Relaxed structures: Nb(110) on SrO(001) (rock salt structure)

The metal film is strained to fit the substrate, and the learned potential PET-MAD placed it. DFT then relaxed the substrate's upper half and the film's two nearest planes, with the rest of the film rigid.

The interface (40 Nb, 24 O and 24 Sr atoms), relaxed in r2SCAN+rVV10:
88
Lattice="3.6347 7.2695 0 -7.2695 7.2695 0 0 0 28.6566" pbc="T T F"
Sr 0 -0.001 5.5
Sr -3.635 3.634 5.5
Sr 0 3.634 5.5
Sr -3.635 7.269 5.5
Sr 0 7.269 5.5
Sr -3.635 10.903 5.5
O -1.817 1.817 5.555
O -5.452 5.451 5.555
O -1.817 5.451 5.555
O 1.817 5.451 5.555
O -5.452 9.086 5.555
O -1.817 9.086 5.555
O 0 0 8.036
Sr -1.817 1.817 8.036
O -3.635 3.635 8.036
O 0 3.635 8.036
Sr -5.452 5.452 8.036
Sr -1.817 5.452 8.036
Sr 1.817 5.452 8.036
O -3.635 7.27 8.036
O 0 7.27 8.036
Sr -5.452 9.087 8.036
Sr -1.817 9.087 8.036
O -3.635 10.904 8.036
Sr -3.632 7.269 10.534
Sr 0.011 0.022 10.635
Sr 0.003 3.633 10.602
O -1.825 5.431 10.624
Sr -0.006 7.245 10.635
O -5.439 9.105 10.625
O -1.787 9.121 10.63
Sr -3.647 10.937 10.614
Sr 0.017 10.869 10.614
O -1.842 12.685 10.629
O 1.854 5.513 10.721
O 1.786 9.024 10.72
O -3.63 7.266 12.876
O 0.005 3.632 12.953
Sr -1.895 5.364 13.238
Sr -5.333 5.532 13.152
Sr -1.927 9 13.156
Sr -5.363 9.171 13.241
Sr -1.665 1.841 13.41
Sr 1.677 5.422 13.411
O -0.099 10.736 13.524
O -3.523 11.068 13.524
O -0.224 7.218 13.636
O -7.032 7.316 13.634
Nb -0.364 10.538 15.627
Nb -3.252 11.27 15.629
Nb -6.731 7.244 15.714
Nb -0.521 7.286 15.715
Nb -3.842 5.891 16.236
Nb -3.397 8.644 16.24
Nb 1.274 2.743 16.377
Nb -1.247 4.515 16.373
Nb 1.752 5.731 16.486
Nb 1.904 8.802 16.486
Nb -1.989 9.473 18.326
Nb -1.616 12.328 18.325
Nb -2.764 3.701 18.412
Nb -2.361 6.596 18.387
Nb -4.879 7.934 18.387
Nb -4.478 10.83 18.413
Nb -0.163 2.165 18.494
Nb 0.19 5.093 18.494
Nb 3.138 6.516 18.472
Nb 0.525 8.011 18.474
Nb 1.288 2.903 20.7
Nb -1.256 4.356 20.7
Nb -3.801 5.81 20.7
Nb 1.651 5.81 20.7
Nb -6.345 7.264 20.7
Nb -0.893 7.264 20.7
Nb -3.437 8.718 20.7
Nb 2.015 8.718 20.7
Nb -0.529 10.172 20.7
Nb -3.074 11.626 20.7
Nb -0.166 2.176 23.03
Nb -2.71 3.63 23.03
Nb 0.198 5.083 23.03
Nb -2.347 6.537 23.03
Nb 3.105 6.537 23.03
Nb -4.891 7.991 23.03
Nb 0.561 7.991 23.03
Nb -1.983 9.445 23.03
Nb -4.528 10.899 23.03
Nb -1.62 12.353 23.03

The substrate's slab alone (24 O and 24 Sr atoms), relaxed in r2SCAN+rVV10:
48
Lattice="3.6347 7.2695 0 -7.2695 7.2695 0 0 0 28.6566" pbc="T T F"
Sr 0 -0.001 5.5
Sr -3.635 3.634 5.5
Sr 0 3.634 5.5
Sr -3.635 7.269 5.5
Sr 0 7.269 5.5
Sr -3.635 10.903 5.5
O -1.817 1.817 5.555
O -5.452 5.451 5.555
O -1.817 5.451 5.555
O 1.817 5.451 5.555
O -5.452 9.086 5.555
O -1.817 9.086 5.555
O 0 0 8.036
Sr -1.817 1.817 8.036
O -3.635 3.635 8.036
O 0 3.635 8.036
Sr -5.452 5.452 8.036
Sr -1.817 5.452 8.036
Sr 1.817 5.452 8.036
O -3.635 7.27 8.036
O 0 7.27 8.036
Sr -5.452 9.087 8.036
Sr -1.817 9.087 8.036
O -3.635 10.904 8.036
Sr 0 0 10.616
O -1.817 1.817 10.644
Sr -3.635 3.635 10.616
Sr 0 3.634 10.616
O -5.452 5.452 10.644
O -1.817 5.452 10.644
O 1.817 5.452 10.644
Sr -3.635 7.269 10.616
Sr 0 7.269 10.616
O -5.452 9.086 10.644
O -1.817 9.086 10.644
Sr -3.635 10.904 10.616
O 0 0 13.1
O -3.635 3.634 13.1
O 0 3.634 13.1
O -3.635 7.269 13.1
O 0 7.269 13.1
O -3.635 10.904 13.1
Sr -1.817 1.817 13.16
Sr -5.452 5.452 13.16
Sr -1.817 5.452 13.16
Sr 1.817 5.452 13.16
Sr -5.452 9.087 13.16
Sr -1.817 9.087 13.16

The strained film alone (40 Nb atoms), relaxed in r2SCAN+rVV10:
40
Lattice="3.6347 7.2695 0 -7.2695 7.2695 0 0 0 28.6566" pbc="T T F"
Nb 0.992 2.755 15.594
Nb -1.553 4.209 15.594
Nb -4.097 5.663 15.594
Nb 1.355 5.663 15.594
Nb -6.641 7.117 15.594
Nb -1.189 7.117 15.594
Nb -3.734 8.571 15.594
Nb 1.718 8.571 15.594
Nb -0.826 10.025 15.594
Nb -3.37 11.478 15.594
Nb -0.462 2.026 17.757
Nb -3.007 3.48 17.757
Nb -0.099 4.934 17.757
Nb -2.643 6.388 17.757
Nb 2.809 6.388 17.757
Nb -5.187 7.842 17.757
Nb 0.265 7.842 17.757
Nb -2.28 9.296 17.757
Nb -4.824 10.749 17.757
Nb -1.916 12.203 17.757
Nb 0.994 2.753 20.045
Nb -1.55 4.207 20.045
Nb -4.095 5.661 20.045
Nb 1.358 5.661 20.045
Nb -6.639 7.115 20.045
Nb -1.187 7.115 20.045
Nb -3.731 8.568 20.045
Nb 1.721 8.568 20.045
Nb -0.823 10.022 20.045
Nb -3.368 11.476 20.045
Nb -0.46 2.026 22.375
Nb -3.004 3.48 22.375
Nb -0.096 4.934 22.375
Nb -2.641 6.388 22.375
Nb 2.811 6.388 22.375
Nb -5.185 7.842 22.375
Nb 0.267 7.842 22.375
Nb -2.277 9.295 22.375
Nb -4.822 10.749 22.375
Nb -1.914 12.203 22.375
